Relaxed structures: Cmcm CrB(111) on Pmc21 AlGaN2(010) [wurtzite (10-10)]

2 cells of CrB(111) on 2 of AlGaN2(010), with [11-2] along [001]; the film is strained by +0.5% and −3.8% in the plane and +0.8% along its normal. The learned potential PET-MAD placed the film on the substrate, for up to three pairs of terminations. DFT then relaxed up to 6 Å on each side of the interface, with the rest of the substrate held and the rest of the film rigid, and the same atoms of each slab alone.

The interface (16 Al, 24 B, 24 Cr, 16 Ga and 32 N atoms), relaxed in r2SCAN+rVV10:
112
Lattice="0 5.0877 0 -6.2829 0 0 0 0 46.08" pbc="T T F"
N -3.141 1.965 6.971
N 0 1.965 6.971
Ga -3.142 0.17 7.184
Ga 0 0.17 7.184
Al -4.711 2.531 7.733
Al -1.57 2.531 7.733
N -4.712 4.422 7.84
N -1.57 4.422 7.84
N -4.713 1.895 9.575
N -1.571 1.895 9.575
Al -4.712 0.012 9.659
Al -1.571 0.012 9.659
Ga -3.142 2.53 10.502
Ga -0.001 2.53 10.502
N -3.142 4.499 10.484
N 0 4.499 10.484
Ga -3.142 0.002 12.342
Ga 0 0.002 12.342
N -3.142 1.963 12.371
N 0 1.963 12.371
Al -4.712 2.544 13.243
Al -1.571 2.544 13.243
N -4.712 4.433 13.281
N -1.571 4.433 13.281
Al -4.712 0 15.046
Al -1.571 0 15.046
N -4.712 1.889 15.008
N -1.571 1.889 15.008
Ga -3.142 2.546 15.947
Ga 0 2.546 15.947
N -3.142 4.507 15.918
N 0 4.507 15.918
Ga -3.142 0.002 17.777
Ga 0 0.002 17.777
N -3.142 1.963 17.806
N 0 1.963 17.806
Al -4.712 2.544 18.678
Al -1.571 2.544 18.678
N -4.712 4.433 18.716
N -1.571 4.433 18.716
N -4.712 1.889 20.444
N -1.571 1.889 20.444
Al -4.712 0 20.481
Al -1.571 0 20.481
Ga -3.142 2.546 21.382
Ga 0 2.546 21.382
N -3.142 4.507 21.353
N 0 4.507 21.353
Ga -3.143 0.003 23.22
Ga -0.015 0 23.223
N -3.15 1.957 23.211
N -0.019 1.96 23.228
Al -4.715 2.544 24.071
Al -1.598 2.542 24.092
N -4.715 4.429 24.148
N -1.584 4.431 24.192
N -4.717 1.87 25.794
N -1.634 1.855 25.83
Al -4.747 0.014 25.915
Al -1.555 5.073 25.999
Ga -0.032 2.533 26.671
N -6.255 4.465 26.826
Ga -3.196 2.449 26.885
N -3.207 4.487 26.883
B -2.636 5.016 28.26
B -5.764 2.421 28.645
Cr -4.587 4.206 28.659
Cr -1.445 1.677 28.872
Cr -0.718 4.206 29.07
B -5.783 0.848 29.222
Cr -3.829 1.64 29.211
B -2.652 3.432 29.209
B -0.71 0.762 30.523
B -3.864 3.354 30.501
Cr -5.796 2.538 30.713
Cr -2.655 5.066 30.667
Cr -1.97 2.522 31.083
Cr -5.107 5.058 31.099
B -3.901 1.724 31.273
B -0.762 4.254 31.256
B -5.122 1.649 32.521
B -1.986 4.196 32.511
Cr -0.765 0.847 32.662
Cr -3.91 3.389 32.669
Cr -3.245 0.832 33.098
Cr -0.104 3.376 33.098
B -5.174 0.035 33.256
B -2.033 2.579 33.256
B -3.25 2.513 34.516
B -0.108 5.057 34.516
Cr -5.18 1.716 34.676
Cr -2.038 4.259 34.676
Cr -1.366 1.696 35.085
Cr -4.507 4.24 35.085
B -3.299 0.899 35.239
B -0.157 3.443 35.239
B -4.514 0.83 36.501
B -1.373 3.374 36.501
Cr -0.174 0.04 36.684
Cr -3.315 2.584 36.684
Cr -2.63 0.013 37.036
Cr -5.771 2.556 37.036
B -1.453 1.766 37.229
B -4.594 4.31 37.229
Cr -4.561 0.921 38.588
Cr -1.419 3.465 38.588
B -2.606 1.676 38.714
B -5.747 4.22 38.714
Cr -0.708 0.89 38.898
Cr -3.85 3.434 38.898
B -2.642 0.029 39.21
B -5.783 2.572 39.21

The strained slab of Cmcm CrB(111) alone (24 B and 24 Cr atoms), relaxed in r2SCAN+rVV10:
48
Lattice="0 5.0877 0 -6.2829 0 0 0 0 24" pbc="T T F"
B -2.701 0.02 6.646
B -5.842 2.564 6.646
Cr -1.502 1.712 6.996
Cr -4.643 4.256 6.996
B -5.886 0.904 7.086
B -2.744 3.448 7.087
Cr -3.946 1.671 7.268
Cr -0.805 4.215 7.268
B -0.749 0.798 8.626
B -3.89 3.341 8.626
Cr -2.719 0.007 8.839
Cr -5.86 2.551 8.839
Cr -2.028 2.526 9.168
Cr -5.169 5.07 9.168
B -3.963 1.735 9.37
B -0.822 4.279 9.37
B -5.18 1.67 10.633
B -2.038 4.214 10.633
Cr -0.825 0.87 10.771
Cr -3.967 3.414 10.771
Cr -3.305 0.851 11.212
Cr -0.163 3.395 11.212
B -5.233 0.054 11.37
B -2.092 2.598 11.37
B -3.309 2.532 12.631
B -0.168 5.076 12.631
Cr -5.239 1.734 12.791
Cr -2.098 4.278 12.791
Cr -1.425 1.715 13.2
Cr -4.566 4.258 13.2
B -3.358 0.918 13.354
B -0.216 3.461 13.354
B -4.574 0.849 14.615
B -1.432 3.393 14.615
Cr -0.233 0.059 14.799
Cr -3.375 2.603 14.799
Cr -2.689 0.031 15.15
Cr -5.83 2.575 15.15
B -1.512 1.785 15.343
B -4.654 4.329 15.343
Cr -4.62 0.94 16.703
Cr -1.479 3.483 16.703
B -2.665 1.695 16.828
B -5.807 4.239 16.828
Cr -0.767 0.909 17.013
Cr -3.909 3.453 17.013
B -2.701 0.047 17.324
B -5.842 2.591 17.324
